Relaxed structures from a DFT study of P substituting for Si at the (101) twin boundary in MnP-type NiSi

They can include metastable forms and reference structures, such as a clean host or a free molecule. Learned potentials proposed many of the starting structures, and made any amorphous part.

A slab (Ni112PSi111), relaxed in r2SCAN with the first 40 atoms held:
224
Lattice="6.6893 7.5588 0 -6.6893 7.5588 0 0 0 38.27" pbc="T T F"
Ni -0.835 4.032 16.086
Ni -0.835 11.591 16.086
Ni 2.51 3.987 16.232
Si -2.513 5.596 16.167
Si 0.843 5.596 16.166
Si 4.176 5.596 16.167
Ni 2.51 11.546 16.232
Si 0.843 13.155 16.166
Ni -5.717 7.916 16.297
Ni -2.641 7.917 16.297
Ni 0.972 7.916 16.297
Ni 4.048 7.916 16.297
Ni -2.233 2.606 17.647
Ni 0.563 2.605 17.648
Ni -2.233 10.165 17.647
Ni 0.563 10.163 17.648
Si -0.835 8.24 17.679
Si 5.854 8.24 17.679
Si -4.179 8.942 17.774
Si 2.51 8.942 17.774
Si -4.178 5.164 18.203
Si 2.511 5.164 18.203
Si -0.835 4.461 18.295
Ni -2.232 6.383 18.331
Ni 0.562 6.382 18.329
Ni 4.457 6.383 18.331
Si -0.835 12.02 18.295
Ni 0.562 13.941 18.329
Ni -2.638 4.144 19.686
Ni 0.971 4.143 19.681
Ni -2.638 11.704 19.686
Ni 0.971 11.702 19.681
Si 0.845 1.825 19.814
Ni -4.18 7.777 19.752
Ni 2.509 7.777 19.752
Si -2.514 9.383 19.81
Si 0.845 9.383 19.814
Si 4.175 9.383 19.81
Ni -0.833 7.823 19.89
Ni 5.856 7.823 19.89
Ni -0.836 3.483 6.493
Ni 2.509 3.48 6.496
Si -4.181 5.721 6.548
Si 2.511 5.721 6.549
Ni -5.85 7.279 6.548
Ni -2.512 7.28 6.549
Ni 0.842 7.28 6.548
Ni 4.18 7.28 6.549
Ni -0.836 11.04 6.493
Ni 2.509 11.039 6.496
Si -0.836 5.726 6.551
Si -0.835 13.282 6.55
Si -0.835 1.274 7.085
Si -4.182 8.833 7.094
Si -0.836 8.831 7.086
Si 2.51 8.832 7.094
Si -2.506 3.148 7.88
Si 0.835 3.148 7.88
Si -2.506 10.706 7.88
Si 0.835 10.706 7.88
Si -2.507 6.268 8.539
Si 0.837 6.268 8.538
Si 4.184 6.268 8.539
Si 0.836 13.827 8.539
Ni -0.835 4.717 8.748
Ni 2.51 4.717 8.748
Ni -0.835 12.274 8.749
Ni 2.509 12.276 8.748
Ni 0.831 0.975 8.788
Ni -2.503 8.533 8.788
Ni 0.832 8.533 8.788
Ni 4.188 8.533 8.788
Ni -4.18 6.922 10.15
Ni 2.51 6.922 10.15
Ni -2.508 3.211 10.178
Ni 0.836 3.211 10.178
Ni -0.835 6.919 10.156
Ni 5.854 6.919 10.156
Ni -2.508 10.77 10.178
Ni 0.836 10.77 10.178
Si -0.837 1.619 10.32
Si -4.181 9.183 10.303
Si -0.837 9.178 10.319
Si 2.508 9.183 10.303
Si -0.834 4.714 10.988
Si 2.511 4.719 10.983
Si -0.834 12.272 10.988
Si 2.511 12.278 10.983
Si -5.854 6.637 11.705
Si -2.505 6.638 11.705
Si 0.835 6.638 11.705
Si 4.184 6.638 11.705
Si 0.837 2.176 12.283
Si -2.505 9.734 12.283
Si 0.837 9.735 12.283
Si 4.184 9.734 12.283
Ni -4.18 8.157 12.445
Ni 2.51 8.157 12.445
Ni -0.833 8.156 12.487
Ni 5.856 8.156 12.488
Ni -2.512 4.43 12.551
Ni 0.845 4.431 12.551
Ni -2.512 11.989 12.551
Ni 0.845 11.99 12.551
Ni -0.836 2.787 13.849
Ni -0.836 10.346 13.848
Ni -4.18 10.383 13.854
Ni 2.509 10.383 13.854
Ni -5.858 6.643 13.976
Ni -2.504 6.643 13.975
Ni 0.832 6.643 13.976
Ni 4.186 6.643 13.975
Si -0.836 5.077 14.112
Si -0.836 12.636 14.112
Si -4.18 5.074 14.173
Si 2.51 5.074 14.173
Si -4.18 8.181 14.674
Si 2.51 8.181 14.674
Si -0.835 8.145 14.798
Si 5.854 8.145 14.798
Si 0.834 2.522 15.405
Si -2.506 10.081 15.405
Si 0.834 10.081 15.405
Si 4.183 10.08 15.405
Si -2.503 6.31 20.573
Si 0.833 6.306 20.57
Si 4.183 6.311 20.573
Si 0.833 13.867 20.571
Si -0.834 4.371 21.181
Si -0.834 11.932 21.178
Si 2.508 4.407 21.305
Si 2.509 11.968 21.302
Si -4.178 8.862 21.808
Si 2.509 8.861 21.807
Si -0.838 1.306 21.866
Si -0.835 8.864 21.865
Ni -2.505 2.869 22.009
Ni 0.832 2.869 22.003
Ni -2.503 10.428 22.009
Ni 0.832 10.431 21.999
Ni -4.181 6.613 22.124
Ni -0.831 6.575 22.131
Ni 2.504 6.61 22.126
Ni -0.836 14.136 22.129
Ni -5.846 8.216 23.437
Ni -2.506 8.213 23.436
Ni 0.843 8.213 23.436
Ni 4.171 8.213 23.436
Ni -0.829 4.373 23.495
Ni 2.505 4.374 23.536
Ni -0.829 11.936 23.49
Ni 2.506 11.937 23.532
Si -2.502 5.949 23.673
Si 4.181 5.949 23.672
Si 0.836 5.962 23.704
Si 0.837 13.524 23.692
Si -2.509 2.857 24.276
Si 0.834 2.856 24.272
Si -2.504 10.416 24.275
Si 0.834 10.415 24.263
Si -4.182 8.497 24.995
Si -0.821 8.492 25
Si 2.496 8.498 25.003
Si 5.857 8.491 24.991
Si -4.19 5.416 25.648
Si -0.829 5.396 25.648
Si -0.828 12.967 25.634
Si 2.5 5.404 25.661
Ni -0.835 3.144 25.838
Ni 2.508 3.147 25.843
Ni -5.855 6.99 25.838
Ni -2.501 6.99 25.762
Ni 0.834 6.973 25.849
Ni 4.174 6.99 25.762
Ni -0.826 10.71 25.833
Ni 2.498 10.713 25.838
Ni -2.519 4.742 27.188
Ni 4.198 4.742 27.188
Ni 0.837 12.361 27.227
Ni 0.837 4.773 27.253
Ni -4.176 8.462 27.254
Ni -0.802 8.457 27.27
Ni 2.478 8.457 27.268
Ni 5.852 8.462 27.255
Si 0.837 2.489 27.41
Si -2.479 10.05 27.414
Si 0.836 10.073 27.413
Si 4.155 10.05 27.413
Si -2.501 6.922 27.988
Si 4.176 6.922 27.988
Si -5.852 6.997 28.201
Si 0.837 6.962 28.214
Si -0.862 5.013 28.815
Si 2.537 5.014 28.814
Si -4.173 5.054 28.814
Si -0.841 12.612 28.814
Si -0.894 1.987 29.265
Si -4.122 9.544 29.265
Si -0.839 9.521 29.325
Si 2.513 9.521 29.322
Ni 0.838 3.451 29.504
Ni 0.838 11.06 29.474
Ni -2.541 3.536 29.604
Ni -2.477 11.095 29.604
Ni -1.092 7.218 29.72
Ni 2.766 7.218 29.719
Ni -3.92 7.261 29.716
Ni 5.593 7.263 29.716
Ni -0.413 5.061 31.019
Ni 2.086 5.061 31.018
Si -2.513 5.722 31.009
Si 4.186 5.723 31.009
Ni -0.397 12.68 31.015
Ni 2.07 12.677 31.015
Si 0.838 7.044 31.06
Si -5.852 7.12 31.059
Si -2.511 8.861 31.148
Si 4.184 8.863 31.146
Ni -0.337 1.573 31.34
Ni -4.679 9.131 31.34
Ni -0.344 8.997 31.41
Ni 2.016 9.002 31.406
Si 0.832 10.904 31.826
P 0.838 3.396 31.858

A slab (Ni112PSi111), relaxed in r2SCAN with the first 40 atoms held:
224
Lattice="6.6893 7.5588 0 -6.6893 7.5588 0 0 0 38.27" pbc="T T F"
Ni -0.835 4.032 16.086
Ni -0.835 11.591 16.086
Ni 2.51 3.987 16.232
Si -2.513 5.596 16.167
Si 0.843 5.596 16.166
Si 4.176 5.596 16.167
Ni 2.51 11.546 16.232
Si 0.843 13.155 16.166
Ni -5.717 7.916 16.297
Ni -2.641 7.917 16.297
Ni 0.972 7.916 16.297
Ni 4.048 7.916 16.297
Ni -2.233 2.606 17.647
Ni 0.563 2.605 17.648
Ni -2.233 10.165 17.647
Ni 0.563 10.163 17.648
Si -0.835 8.24 17.679
Si 5.854 8.24 17.679
Si -4.179 8.942 17.774
Si 2.51 8.942 17.774
Si -4.178 5.164 18.203
Si 2.511 5.164 18.203
Si -0.835 4.461 18.295
Ni -2.232 6.383 18.331
Ni 0.562 6.382 18.329
Ni 4.457 6.383 18.331
Si -0.835 12.02 18.295
Ni 0.562 13.941 18.329
Ni -2.638 4.144 19.686
Ni 0.971 4.143 19.681
Ni -2.638 11.704 19.686
Ni 0.971 11.702 19.681
Si 0.845 1.825 19.814
Ni -4.18 7.777 19.752
Ni 2.509 7.777 19.752
Si -2.514 9.383 19.81
Si 0.845 9.383 19.814
Si 4.175 9.383 19.81
Ni -0.833 7.823 19.89
Ni 5.856 7.823 19.89
Ni -0.854 3.484 6.487
Ni 2.51 3.514 6.515
Si -4.179 5.695 6.534
P 2.512 5.673 6.544
Ni -0.817 11.042 6.487
Ni 2.509 11.037 6.5
Si -0.874 5.752 6.571
Ni 0.931 7.212 6.571
Ni 4.091 7.213 6.572
Ni -5.789 7.292 6.556
Ni -2.57 7.293 6.557
Si -0.794 13.309 6.57
Si -0.878 1.239 7.035
Si -0.793 8.797 7.035
Si -4.181 8.882 7.109
Si 2.509 8.863 7.124
Si -2.506 3.146 7.884
Si 0.813 3.133 7.872
Si -2.483 10.691 7.872
Si 0.836 10.704 7.884
Si -2.51 6.271 8.544
Si 0.841 13.829 8.544
Si 0.837 6.259 8.573
Si 4.183 6.259 8.573
Ni -0.832 4.716 8.747
Ni 2.51 4.725 8.743
Ni -0.836 12.275 8.747
Ni 0.803 0.98 8.78
Ni -2.473 8.539 8.781
Ni 0.82 8.522 8.788
Ni 4.199 8.523 8.788
Ni 2.51 12.275 8.752
Ni -2.508 3.211 10.179
Ni 0.838 3.21 10.169
Ni -4.18 6.921 10.15
Ni -0.844 6.919 10.161
Ni 2.509 6.928 10.158
Ni 5.863 6.92 10.161
Ni -2.509 10.769 10.169
Ni 0.836 10.77 10.179
Si -0.838 1.62 10.327
Si -4.181 9.178 10.282
Si -0.835 9.179 10.327
Si 2.509 9.184 10.296
Si -0.835 4.714 10.989
Si 2.511 4.72 10.977
Si -0.833 12.273 10.989
Si 2.511 12.276 10.986
Si -5.85 6.634 11.709
Si -2.509 6.634 11.71
Si 0.832 6.639 11.707
Si 4.187 6.64 11.707
Si 0.84 2.177 12.278
Si -2.508 9.735 12.279
Si 0.834 9.734 12.284
Si 4.187 9.733 12.284
Ni -4.179 8.159 12.442
Ni 2.51 8.158 12.444
Ni 0.847 4.431 12.547
Ni -0.838 8.155 12.49
Ni 5.86 8.155 12.49
Ni -2.514 11.989 12.546
Ni -2.512 4.429 12.553
Ni 0.845 11.988 12.554
Ni -0.834 2.788 13.848
Ni -0.838 10.347 13.848
Ni -4.18 10.383 13.852
Ni 2.509 10.381 13.853
Ni -5.858 6.642 13.977
Ni -2.503 6.642 13.977
Ni 0.831 6.643 13.976
Ni 4.187 6.643 13.976
Si -0.834 5.076 14.112
Si -0.837 12.635 14.112
Si -4.18 5.074 14.174
Si 2.51 5.075 14.173
Si -4.18 8.181 14.672
Si 2.51 8.18 14.673
Si -0.836 8.146 14.799
Si 5.855 8.146 14.799
Si 0.835 2.522 15.405
Si -2.507 10.081 15.405
Si 0.833 10.081 15.405
Si 4.184 10.08 15.405
Si -2.505 6.31 20.572
Si 0.833 6.307 20.57
Si 4.184 6.311 20.572
Si 0.834 13.866 20.57
Si -0.834 4.372 21.178
Si -0.834 11.931 21.178
Si 2.508 4.409 21.302
Si 2.508 11.967 21.302
Si -4.18 8.863 21.809
Si 2.51 8.863 21.81
Si -0.835 1.306 21.867
Si -0.835 8.865 21.867
Ni -2.504 2.869 22.01
Ni 0.832 2.871 22.004
Ni -2.504 10.428 22.009
Ni 0.832 10.429 22.004
Ni -4.183 6.613 22.123
Ni -0.834 6.577 22.128
Ni 2.506 6.613 22.123
Ni -0.834 14.136 22.128
Ni -5.846 8.218 23.443
Ni -2.513 8.216 23.438
Ni 0.844 8.218 23.443
Ni 4.177 8.216 23.438
Ni -0.828 4.377 23.489
Ni 2.505 4.378 23.531
Ni -0.828 11.936 23.489
Ni 2.505 11.936 23.531
Si -2.505 5.95 23.669
Si 0.837 5.966 23.691
Si 4.184 5.95 23.668
Si 0.837 13.525 23.691
Si -2.506 2.86 24.275
Si 0.835 2.861 24.274
Si -2.506 10.419 24.275
Si 0.834 10.42 24.274
Si -0.828 0.939 25.005
Si -4.185 8.503 25.01
Si -0.828 8.498 25.005
Si 2.504 8.503 25.01
Si -4.188 5.413 25.645
Si -0.829 5.405 25.632
Si 2.501 5.414 25.645
Si -0.829 12.964 25.632
Ni -0.837 3.151 25.837
Ni 2.509 3.154 25.843
Ni -5.855 6.988 25.838
Ni -2.508 6.994 25.758
Ni 0.834 6.988 25.838
Ni 4.182 6.994 25.757
Ni -0.837 10.71 25.837
Ni 2.509 10.713 25.843
Ni -2.505 4.74 27.177
Ni 4.184 4.74 27.177
Ni 0.837 4.794 27.214
Ni 0.837 12.353 27.214
Ni -4.193 8.472 27.276
Ni -0.821 8.472 27.275
Ni 2.496 8.472 27.276
Ni 5.869 8.472 27.275
Si 0.837 2.508 27.405
Si -2.508 10.056 27.443
Si 0.837 10.067 27.405
Si 4.182 10.056 27.443
Si -2.506 6.923 27.981
Si 4.183 6.923 27.981
Si -5.852 6.98 28.199
Si 0.837 6.98 28.199
Si -4.161 5.038 28.789
Si -0.852 5.038 28.791
Si 2.528 5.038 28.789
Si -0.852 12.597 28.791
Si -0.847 1.982 29.34
Si -4.171 9.54 29.347
Si -0.847 9.541 29.341
Si 2.519 9.54 29.347
Ni 0.837 3.504 29.448
Ni 0.837 11.063 29.448
Ni -2.509 3.543 29.617
Ni -2.509 11.102 29.617
Ni -3.929 7.231 29.693
Ni -1.085 7.232 29.693
Ni 2.76 7.231 29.692
Ni 5.604 7.232 29.693
Ni -0.412 5.07 30.995
Ni 2.09 5.071 30.993
Si -2.506 5.746 30.985
Si 4.183 5.746 30.986
Si -5.852 7.018 31.05
Si 0.837 7.018 31.05
Ni -0.412 12.629 30.995
Ni 2.09 12.63 30.994
Si -2.504 8.929 31.165
Si 4.185 8.928 31.165
Ni -0.338 1.405 31.415
Ni -4.668 8.956 31.426
Ni -0.339 8.963 31.416
Ni 2.021 8.956 31.425
Si 0.846 3.3 31.797
Si 0.845 10.859 31.797

A slab (Ni112PSi111), relaxed in r2SCAN with the first 40 atoms held:
224
Lattice="6.6893 7.5588 0 -6.6893 7.5588 0 0 0 38.27" pbc="T T F"
Ni -0.835 4.032 16.086
Ni -0.835 11.591 16.086
Ni 2.51 3.987 16.232
Si -2.513 5.596 16.167
Si 0.843 5.596 16.166
Si 4.176 5.596 16.167
Ni 2.51 11.546 16.232
Si 0.843 13.155 16.166
Ni -5.717 7.916 16.297
Ni -2.641 7.917 16.297
Ni 0.972 7.916 16.297
Ni 4.048 7.916 16.297
Ni -2.233 2.606 17.647
Ni 0.563 2.605 17.648
Ni -2.233 10.165 17.647
Ni 0.563 10.163 17.648
Si -0.835 8.24 17.679
Si 5.854 8.24 17.679
Si -4.179 8.942 17.774
Si 2.51 8.942 17.774
Si -4.178 5.164 18.203
Si 2.511 5.164 18.203
Si -0.835 4.461 18.295
Ni -2.232 6.383 18.331
Ni 0.562 6.382 18.329
Ni 4.457 6.383 18.331
Si -0.835 12.02 18.295
Ni 0.562 13.941 18.329
Ni -2.638 4.144 19.686
Ni 0.971 4.143 19.681
Ni -2.638 11.704 19.686
Ni 0.971 11.702 19.681
Si 0.845 1.825 19.814
Ni -4.18 7.777 19.752
Ni 2.509 7.777 19.752
Si -2.514 9.383 19.81
Si 0.845 9.383 19.814
Si 4.175 9.383 19.81
Ni -0.833 7.823 19.89
Ni 5.856 7.823 19.89
Ni 2.519 3.486 6.489
Si -4.18 5.707 6.542
Si -0.835 5.711 6.544
Si 2.51 5.729 6.549
Ni -2.512 7.273 6.536
Ni 4.18 7.29 6.548
Ni -0.845 11.045 6.486
Ni -0.905 3.467 6.562
Ni -5.825 7.267 6.551
Ni 0.816 7.267 6.55
Ni 2.58 11.024 6.566
Si -0.834 13.29 6.55
Si -0.819 1.249 7.078
Si -4.174 8.837 7.085
Si -0.843 8.836 7.078
Si 2.493 8.807 7.086
P -2.505 3.119 7.925
Si 0.84 3.149 7.866
Si -2.506 10.71 7.88
Si 0.832 10.708 7.866
Si -2.506 6.288 8.533
Si 0.827 6.259 8.541
Si 4.184 6.274 8.535
Si 0.847 13.817 8.541
Ni 2.509 4.718 8.742
Ni -0.834 12.276 8.743
Ni 0.834 0.97 8.783
Ni -4.159 4.715 8.758
Ni -0.853 4.714 8.758
Ni -2.503 8.539 8.787
Ni 0.83 8.529 8.783
Ni 4.188 8.55 8.783
Ni -4.178 6.919 10.149
Ni 2.51 6.919 10.144
Ni -2.507 3.196 10.154
Ni 0.838 3.21 10.171
Ni -0.838 6.917 10.155
Ni 5.854 6.916 10.15
Ni -2.508 10.77 10.176
Ni 0.834 10.769 10.171
Si -0.819 1.609 10.332
Si -4.182 9.181 10.303
Si -0.836 9.176 10.319
Si 2.492 9.174 10.316
Si -0.833 4.71 10.994
Si 2.511 4.717 10.979
Si -0.834 12.27 10.984
Si 2.511 12.274 10.989
Si -5.855 6.637 11.705
Si -2.505 6.631 11.709
Si 0.836 6.637 11.704
Si 4.184 6.635 11.704
Si 0.84 2.176 12.284
Si -2.505 9.732 12.282
Si 0.833 9.735 12.284
Si 4.184 9.732 12.28
Ni -4.178 8.154 12.445
Ni 2.509 8.156 12.445
Ni 0.847 4.431 12.549
Ni -0.835 8.153 12.487
Ni 5.857 8.154 12.487
Ni -2.512 11.987 12.548
Ni 0.843 11.989 12.549
Ni -2.511 4.426 12.551
Ni -0.836 2.787 13.847
Ni -0.837 10.346 13.848
Ni -4.179 10.382 13.854
Ni 2.509 10.383 13.853
Ni -5.858 6.643 13.975
Ni -2.503 6.644 13.978
Ni 0.832 6.643 13.975
Ni 4.185 6.643 13.973
Si -0.835 5.077 14.112
Si -0.836 12.636 14.112
Si -4.179 5.074 14.173
Si 2.51 5.074 14.173
Si -4.18 8.181 14.674
Si 2.51 8.182 14.674
Si -0.835 8.145 14.799
Si 5.854 8.145 14.799
Si 0.834 2.522 15.405
Si -2.506 10.081 15.405
Si 0.834 10.081 15.405
Si 4.183 10.08 15.405
Si -2.505 6.311 20.572
Si 0.834 6.307 20.57
Si 4.184 6.311 20.572
Si 0.834 13.866 20.57
Si -0.834 4.372 21.178
Si -0.834 11.931 21.178
Si 2.508 4.408 21.302
Si 2.508 11.967 21.302
Si -4.18 8.863 21.81
Si 2.509 8.863 21.81
Si -0.835 1.306 21.868
Si -0.835 8.864 21.868
Ni -2.504 2.869 22.009
Ni 0.832 2.871 22.004
Ni -2.504 10.428 22.01
Ni 0.832 10.429 22.004
Ni -4.183 6.613 22.123
Ni -0.834 6.577 22.129
Ni 2.506 6.613 22.123
Ni -0.834 14.136 22.129
Ni -5.845 8.218 23.444
Ni -2.513 8.216 23.439
Ni 0.844 8.218 23.444
Ni 4.177 8.216 23.438
Ni -0.828 4.377 23.49
Ni 2.505 4.377 23.531
Ni -0.828 11.936 23.489
Ni 2.505 11.936 23.531
Si -2.505 5.95 23.669
Si 0.837 5.966 23.692
Si 4.184 5.95 23.669
Si 0.837 13.525 23.692
Si -2.506 2.86 24.275
Si 0.835 2.861 24.274
Si -2.506 10.419 24.276
Si 0.835 10.42 24.274
Si -0.828 0.939 25.006
Si -4.185 8.503 25.011
Si -0.828 8.498 25.006
Si 2.504 8.503 25.011
Si -4.188 5.414 25.646
Si -0.829 5.405 25.632
Si 2.501 5.413 25.646
Si -0.829 12.964 25.632
Ni -0.837 3.151 25.838
Ni 2.509 3.154 25.844
Ni -5.855 6.988 25.839
Ni -2.508 6.994 25.758
Ni 0.834 6.988 25.839
Ni 4.182 6.994 25.758
Ni -0.837 10.709 25.838
Ni 2.509 10.713 25.844
Ni -2.505 4.74 27.178
Ni 4.184 4.74 27.178
Ni 0.836 4.794 27.214
Ni 0.837 12.353 27.214
Ni -4.194 8.473 27.278
Ni -0.82 8.473 27.277
Ni 2.496 8.473 27.277
Ni 5.869 8.472 27.276
Si 0.837 2.508 27.406
Si -2.507 10.056 27.445
Si 0.837 10.067 27.406
Si 4.182 10.056 27.444
Si -2.506 6.924 27.982
Si 4.183 6.924 27.981
Si -5.852 6.98 28.2
Si 0.837 6.98 28.2
Si -4.161 5.039 28.79
Si -0.853 5.038 28.791
Si 2.528 5.038 28.789
Si -0.852 12.597 28.79
Si -0.847 1.982 29.343
Si -4.172 9.54 29.35
Si -0.845 9.541 29.345
Si 2.519 9.54 29.348
Ni 0.837 3.505 29.449
Ni 0.838 11.064 29.448
Ni -2.509 3.543 29.618
Ni -2.509 11.101 29.618
Ni -3.93 7.231 29.694
Ni -1.085 7.232 29.695
Ni 2.76 7.231 29.693
Ni 5.604 7.232 29.694
Ni -0.413 5.069 30.996
Ni 2.09 5.07 30.994
Si -2.507 5.746 30.986
Si 4.183 5.747 30.986
Ni -0.413 12.628 30.995
Ni 2.089 12.629 30.995
Si -5.853 7.017 31.051
Si 0.838 7.017 31.051
Si -2.505 8.935 31.167
Si 4.185 8.929 31.166
Ni -0.339 1.402 31.418
Ni -4.668 8.953 31.429
Ni -0.34 8.958 31.422
Ni 2.021 8.956 31.427
Si 0.845 3.298 31.795
Si 0.84 10.857 31.795

A slab (Ni112PSi111), relaxed in r2SCAN with the first 40 atoms held:
224
Lattice="6.6893 7.5588 0 -6.6893 7.5588 0 0 0 38.27" pbc="T T F"
Ni -0.835 4.032 16.086
Ni -0.835 11.591 16.086
Ni 2.51 3.987 16.232
Si -2.513 5.596 16.167
Si 0.843 5.596 16.166
Si 4.176 5.596 16.167
Ni 2.51 11.546 16.232
Si 0.843 13.155 16.166
Ni -5.717 7.916 16.297
Ni -2.641 7.917 16.297
Ni 0.972 7.916 16.297
Ni 4.048 7.916 16.297
Ni -2.233 2.606 17.647
Ni 0.563 2.605 17.648
Ni -2.233 10.165 17.647
Ni 0.563 10.163 17.648
Si -0.835 8.24 17.679
Si 5.854 8.24 17.679
Si -4.179 8.942 17.774
Si 2.51 8.942 17.774
Si -4.178 5.164 18.203
Si 2.511 5.164 18.203
Si -0.835 4.461 18.295
Ni -2.232 6.383 18.331
Ni 0.562 6.382 18.329
Ni 4.457 6.383 18.331
Si -0.835 12.02 18.295
Ni 0.562 13.941 18.329
Ni -2.638 4.144 19.686
Ni 0.971 4.143 19.681
Ni -2.638 11.704 19.686
Ni 0.971 11.702 19.681
Si 0.845 1.825 19.814
Ni -4.18 7.777 19.752
Ni 2.509 7.777 19.752
Si -2.514 9.383 19.81
Si 0.845 9.383 19.814
Si 4.175 9.383 19.81
Ni -0.833 7.823 19.89
Ni 5.856 7.823 19.89
Ni -0.835 3.484 6.494
Ni 2.509 3.481 6.497
Si -4.18 5.721 6.549
Si 2.511 5.722 6.549
Ni -5.849 7.28 6.549
Ni -2.512 7.28 6.549
Ni 0.842 7.28 6.549
Ni 4.18 7.28 6.549
Ni -0.835 11.041 6.494
Ni 2.509 11.039 6.497
Si -0.836 5.726 6.551
Si -0.835 13.283 6.551
Si -0.835 1.275 7.085
Si -4.181 8.833 7.095
Si -0.836 8.832 7.087
Si 2.51 8.833 7.095
Si -2.506 3.149 7.881
Si 0.835 3.148 7.88
Si -2.506 10.707 7.881
Si 0.836 10.706 7.88
Si -2.507 6.268 8.539
Si 0.837 6.269 8.539
Si 4.184 6.268 8.539
Si 0.837 13.827 8.539
Ni -0.835 4.717 8.749
Ni 2.51 4.718 8.748
Ni -0.835 12.275 8.749
Ni 2.509 12.276 8.748
Ni 0.831 0.975 8.789
Ni -2.503 8.534 8.789
Ni 0.832 8.534 8.789
Ni 4.188 8.534 8.789
Ni -2.508 3.211 10.178
Ni 0.836 3.212 10.178
Ni -4.18 6.922 10.15
Ni -0.835 6.92 10.156
Ni 2.51 6.922 10.15
Ni 5.854 6.92 10.156
Ni -2.508 10.77 10.178
Ni 0.836 10.77 10.178
Si -0.837 1.619 10.32
Si -4.181 9.184 10.304
Si -0.837 9.178 10.32
Si 2.509 9.184 10.304
Si -0.834 4.714 10.988
Si 2.511 4.72 10.983
Si -0.834 12.273 10.988
Si 2.511 12.278 10.983
Si -5.854 6.638 11.705
Si -2.505 6.638 11.705
Si 0.835 6.638 11.704
Si 4.184 6.638 11.705
Si 0.837 2.176 12.283
Si -2.505 9.734 12.283
Si 0.837 9.735 12.283
Si 4.184 9.734 12.283
Ni -4.18 8.158 12.446
Ni 2.51 8.158 12.446
Ni -0.834 8.156 12.488
Ni 5.856 8.156 12.488
Ni -2.512 4.431 12.551
Ni 0.845 4.431 12.551
Ni -2.512 11.99 12.551
Ni 0.845 11.99 12.551
Ni -0.836 2.787 13.849
Ni -0.836 10.346 13.849
Ni -4.18 10.383 13.854
Ni 2.509 10.383 13.854
Ni -5.858 6.643 13.975
Ni -2.504 6.643 13.975
Ni 0.832 6.643 13.975
Ni 4.186 6.643 13.975
Si -0.835 5.078 14.112
Si -0.835 12.636 14.112
Si -4.18 5.074 14.173
Si 2.509 5.074 14.173
Si -4.18 8.181 14.674
Si 2.51 8.181 14.674
Si -0.835 8.145 14.798
Si 5.854 8.146 14.798
Si 0.834 2.522 15.406
Si -2.506 10.081 15.405
Si 0.835 10.081 15.405
Si 4.183 10.081 15.405
Si -2.505 6.311 20.57
Si 0.834 6.308 20.569
Si 4.185 6.31 20.571
Si 0.833 13.867 20.57
Si -0.833 4.372 21.175
Si -0.833 11.93 21.176
Si 2.508 4.409 21.3
Si 2.508 11.967 21.301
Si -4.181 8.863 21.811
Si 2.51 8.863 21.812
Si -0.836 1.305 21.87
Si -0.835 8.865 21.868
Ni -2.503 2.87 22.007
Ni 0.831 2.87 22.01
Ni -2.504 10.428 22.009
Ni 0.833 10.428 22.009
Ni -4.181 6.614 22.12
Ni -0.835 6.578 22.125
Ni 2.508 6.613 22.122
Ni -0.836 14.136 22.127
Ni -2.513 8.217 23.438
Ni 4.176 8.215 23.442
Ni -0.832 4.373 23.485
Ni 2.504 4.374 23.527
Ni -5.845 8.22 23.451
Ni 0.844 8.22 23.451
Ni -0.828 11.932 23.485
Ni 2.509 11.932 23.528
Si -2.505 5.951 23.667
Si 0.833 5.965 23.68
Si 4.184 5.952 23.675
Si 0.841 13.523 23.679
Si -2.505 2.854 24.275
Si 0.834 2.863 24.281
Si -2.506 10.417 24.274
Si 0.835 10.422 24.281
Si -4.18 8.5 25.02
Si -0.834 8.495 25.015
Si 2.508 8.5 25.021
Si 5.857 8.494 25.015
Si -4.188 5.412 25.636
Si -0.829 5.403 25.622
Si 2.494 5.404 25.619
Si -0.821 12.954 25.605
Ni -0.842 3.146 25.843
Ni 2.515 3.151 25.849
Ni -5.857 6.992 25.83
Ni -2.507 6.99 25.761
Ni 0.836 6.992 25.83
Ni 4.183 6.978 25.797
Ni -0.843 10.706 25.845
Ni 2.515 10.709 25.848
Ni -2.504 4.747 27.173
Ni 0.845 4.79 27.184
Ni 4.185 4.765 27.199
Ni 0.828 12.348 27.184
Ni -4.18 8.494 27.287
Ni -0.834 8.493 27.287
Ni 2.527 8.477 27.297
Ni 5.839 8.477 27.297
Si 0.829 2.492 27.401
Si 0.845 10.051 27.401
Si -2.507 10.076 27.471
Si 4.183 10.085 27.473
Si -2.506 6.938 27.988
P 4.184 6.928 27.979
Si -5.84 6.988 28.172
Si 0.825 6.989 28.172
Si -4.174 5.056 28.747
Si -0.838 5.056 28.749
Si 2.503 5.029 28.762
Si -0.827 12.588 28.763
Si -0.851 1.989 29.427
Ni 0.824 3.52 29.397
Si -4.177 9.548 29.425
Si -0.839 9.549 29.423
Si 2.524 9.547 29.429
Ni 0.851 11.079 29.397
Ni -2.508 3.61 29.611
Ni -3.988 7.221 29.639
Ni -1.027 7.222 29.641
Ni 2.738 7.204 29.605
Ni 5.626 7.206 29.608
Ni -2.508 11.157 29.612
Si -2.507 5.838 30.915
Ni -0.428 5.042 30.963
Ni 2.104 5.033 30.965
Si 4.182 5.801 30.98
Si -5.869 6.972 31.005
Si 0.854 6.973 31.004
Ni -0.428 12.591 30.966
Ni 2.104 12.601 30.962
Si -2.506 9.488 31.357
Si 4.184 9.527 31.371
Ni -0.406 1.287 31.488
Ni -4.625 8.848 31.497
Ni 2.084 8.843 31.491
Ni -0.386 8.851 31.495
Si 0.833 3.166 31.671
Si 0.849 10.724 31.671
